Relaxed crystal structures

AgAl3As2Te2 (P-4m2), relaxed in HSEsol:
{"group": "P-4m2", "cell": {"a": 4.115, "c": 12.263}, "sites": [["Ag", "1a", 0, 0, 0], ["Al", "1d", 0, 0, 0.5], ["Al", "2f", 0.5, 0.5, 0.2768], ["As", "2g", 0, 0.5, 0.3883], ["Te", "2g", 0, 0.5, 0.8527]]}

Al2GeTe (P-4m2), relaxed in HSEsol:
{"group": "P-4m2", "cell": {"a": 4.204, "c": 5.931}, "sites": [["Ge", "1a", 0, 0, 0], ["Te", "1c", 0.5, 0.5, 0.5], ["Al", "2g", 0, 0.5, 0.2103]]}

AgHg2AlTe4 (I-42m), relaxed in HSEsol:
{"group": "I-42m", "cell": {"a": 6.388, "c": 12.476}, "sites": [["Ag", "2a", 0, 0, 0], ["Hg", "4d", 0, 0.5, 0.25], ["Al", "2b", 0, 0, 0.5], ["Te", "8i", 0.2403, 0.2403, 0.3825]]}
